Relaxed structures: F-43m GaSb(110) on F-43m ScPtSb(110)

1 cell of GaSb(110) on 1 of ScPtSb(110), with [1-10] along [1-10]; the film is strained by +3.7% and +3.7% in the plane and −1.8% along its normal. The learned potential PET-MAD placed the film on the substrate, for up to three pairs of terminations. DFT then relaxed up to 6 Å on each side of the interface, with the rest of the substrate held and the rest of the film rigid, and the same atoms of each slab alone.

The interface (11 Ga, 10 Pt, 21 Sb and 10 Sc atoms), relaxed in r2SCAN+rVV10:
52
Lattice="4.482 0 0 0 6.3384 0 0 0 57.6" pbc="T T F"
Sb 2.244 6.236 6.825
Sc 2.244 3.084 7.105
Pt 0.001 1.497 7.188
Sc 0.001 6.318 9.238
Sb 0 3.183 9.257
Pt 2.238 4.739 9.254
Sb 2.241 0 11.489
Pt 0 1.585 11.489
Sc 2.241 3.169 11.489
Sc 0 0 13.73
Sb 0 3.169 13.73
Pt 2.241 4.754 13.73
Sb 2.241 0 15.971
Pt 0 1.585 15.971
Sc 2.241 3.169 15.971
Sc 0 0 18.212
Sb 0 3.169 18.212
Pt 2.241 4.754 18.212
Sb 2.241 0 20.453
Pt 0 1.585 20.453
Sc 2.241 3.169 20.453
Sb 0 3.165 22.694
Pt 2.241 4.748 22.689
Sc 0 6.33 22.684
Sb 2.241 0.002 24.9
Pt 0 1.568 24.936
Sc 2.241 3.153 24.944
Pt 2.241 4.789 27.077
Sc 0 6.324 27.137
Sb 0 3.192 27.182
Sb 2.241 6.317 29.337
Ga 0 1.674 29.434
Sb 0.001 3.241 31.532
Ga 2.241 4.772 31.492
Sb 2.241 0.039 33.623
Ga 4.481 1.577 33.632
Sb 4.48 3.211 35.749
Ga 2.24 4.755 35.749
Sb 2.239 0.042 37.869
Ga 4.481 1.586 37.869
Sb 4.48 3.211 39.989
Ga 2.24 4.755 39.989
Sb 2.239 0.042 42.109
Ga 4.481 1.586 42.109
Sb 4.48 3.211 44.229
Ga 2.24 4.755 44.229
Ga 0.003 1.58 46.349
Sb 2.242 0.028 46.357
Sb 0.002 3.247 48.458
Ga 2.246 4.783 48.538
Ga 4.477 1.146 50.051
Sb 2.236 6.216 50.794

The strained slab of F-43m GaSb(110) alone (11 Ga and 11 Sb atoms), relaxed in r2SCAN+rVV10:
22
Lattice="4.482 0 0 0 6.3384 0 0 0 35.84" pbc="T T F"
Sb 2.231 6.193 7.115
Ga 4.473 1.123 7.858
Ga 2.241 4.759 9.371
Sb 4.48 3.224 9.451
Sb 2.238 0.005 11.552
Ga 4.481 1.557 11.559
Sb 4.476 3.188 13.68
Ga 2.236 4.731 13.68
Sb 2.235 0.019 15.8
Ga 4.476 1.562 15.8
Sb 4.476 3.188 17.92
Ga 2.236 4.731 17.92
Sb 2.235 0.019 20.04
Ga 4.476 1.562 20.04
Sb 4.476 3.188 22.16
Ga 2.236 4.731 22.16
Sb 2.238 0.004 24.288
Ga 4.481 1.557 24.28
Sb 4.48 3.224 26.389
Ga 2.241 4.759 26.469
Ga 4.473 1.123 27.982
Sb 2.231 6.193 28.725
